Relaxed structures: Pm-3m FeNi3(111) on I4/mcm CuAl2(110)

1 cell of FeNi3(111) on 1 of CuAl2(110), with [1-10] along [001]; the film is strained by −1.3% and −3.3% in the plane and +2.6% along its normal. The learned potential PET-MAD placed the film on the substrate, for up to three pairs of terminations. DFT then relaxed up to 6 Å on each side of the interface, with the rest of the substrate held and the rest of the film rigid, and the same atoms of each slab alone.

The interface (12 Al, 6 Cu, 6 Fe and 18 Ni atoms), relaxed in r2SCAN+rVV10:
42
Lattice="4.7912 0 0 2.3956 4.2355 0 0 0 38.4" pbc="T T F"
Al 4.788 2.121 7.623
Cu 1.197 0.002 8.062
Cu 3.594 0 8.058
Al 2.395 2.119 8.771
Al 4.79 0.754 10.164
Al 4.79 3.489 10.163
Al 2.396 2.118 11.498
Cu 1.198 0 12.25
Cu 3.593 0 12.25
Al 4.791 2.118 13.019
Al 2.391 0.766 14.343
Al 2.399 3.45 14.335
Al 4.792 2.091 15.737
Cu 3.592 4.209 16.436
Cu 5.989 4.208 16.435
Al 2.395 2.085 17.348
Al 4.787 0.673 18.53
Al 4.787 3.459 18.515
Fe 2.387 2.055 20.102
Ni 4.783 2.06 20.471
Ni 3.587 4.173 20.488
Ni 5.98 4.174 20.488
Ni 2.389 0.675 22.48
Fe 4.784 0.66 22.503
Ni 3.573 2.768 22.476
Ni 5.993 2.769 22.478
Ni 1.194 1.382 24.533
Ni 3.586 1.383 24.533
Ni 2.39 3.497 24.53
Fe 4.786 3.499 24.491
Fe 2.392 2.106 26.567
Ni 4.787 2.106 26.567
Ni 3.589 4.223 26.567
Ni 5.985 4.223 26.567
Ni 2.392 0.694 28.642
Fe 4.787 0.694 28.642
Ni 3.589 2.811 28.642
Ni 5.985 2.811 28.642
Ni 1.194 1.4 30.718
Ni 3.589 1.4 30.718
Ni 2.392 3.517 30.718
Fe 4.787 3.517 30.718

The strained slab of Pm-3m FeNi3(111) alone (6 Fe and 18 Ni atoms), relaxed in r2SCAN+rVV10:
24
Lattice="4.7912 0 0 2.3956 4.2355 0 0 0 24" pbc="T T F"
Fe 2.382 2.046 6.891
Ni 4.778 2.037 6.914
Ni 3.575 4.167 6.914
Ni 5.981 4.167 6.913
Ni 2.379 0.641 8.939
Fe 4.775 0.64 8.896
Ni 3.576 2.757 8.938
Ni 5.973 2.757 8.938
Ni 1.188 1.357 10.985
Ni 3.586 1.356 10.984
Ni 2.386 3.477 10.983
Fe 4.782 3.474 10.986
Fe 2.388 2.067 13.038
Ni 4.783 2.067 13.038
Ni 3.585 4.185 13.038
Ni 5.981 4.185 13.038
Ni 2.388 0.655 15.113
Fe 4.783 0.655 15.113
Ni 3.585 2.773 15.113
Ni 5.981 2.773 15.113
Ni 1.19 1.361 17.188
Ni 3.585 1.361 17.188
Ni 2.388 3.479 17.188
Fe 4.783 3.479 17.188

The interface (12 Al, 6 Cu, 6 Fe and 18 Ni atoms), relaxed in r2SCAN+rVV10:
42
Lattice="4.7912 0 0 2.3956 4.2355 0 0 0 38.4" pbc="T T F"
Al 4.783 0.748 7.648
Al 4.786 3.497 7.646
Al 2.391 2.121 8.897
Cu 1.195 0.005 9.783
Cu 3.589 0.005 9.785
Al 4.786 2.123 10.486
Al 2.392 0.781 11.881
Al 2.393 3.469 11.879
Al 4.791 2.118 13.206
Cu 1.198 0.002 13.967
Cu 3.591 0.003 13.974
Al 2.393 2.122 14.698
Al 4.79 0.734 16.073
Al 4.789 3.477 16.066
Al 2.39 2.098 17.362
Cu 3.596 4.218 18.198
Cu 5.974 4.22 18.191
Al 4.785 2.089 18.531
Fe 2.386 3.343 20.311
Ni 1.199 1.244 20.427
Ni 3.57 1.244 20.427
Ni 4.781 3.422 20.447
Fe 4.78 1.979 22.427
Ni 2.385 1.984 22.454
Ni 3.574 4.091 22.463
Ni 5.987 4.091 22.463
Fe 2.389 0.58 24.493
Ni 4.784 0.582 24.498
Ni 3.587 2.698 24.498
Ni 5.983 2.698 24.497
Ni 1.196 1.303 26.542
Ni 3.591 1.303 26.542
Fe 2.393 3.421 26.542
Ni 4.789 3.421 26.542
Ni 2.393 2.009 28.617
Fe 4.789 2.009 28.617
Ni 3.591 4.127 28.617
Ni 5.987 4.127 28.617
Fe 2.393 0.597 30.693
Ni 4.789 0.597 30.693
Ni 3.591 2.715 30.693
Ni 5.987 2.715 30.693
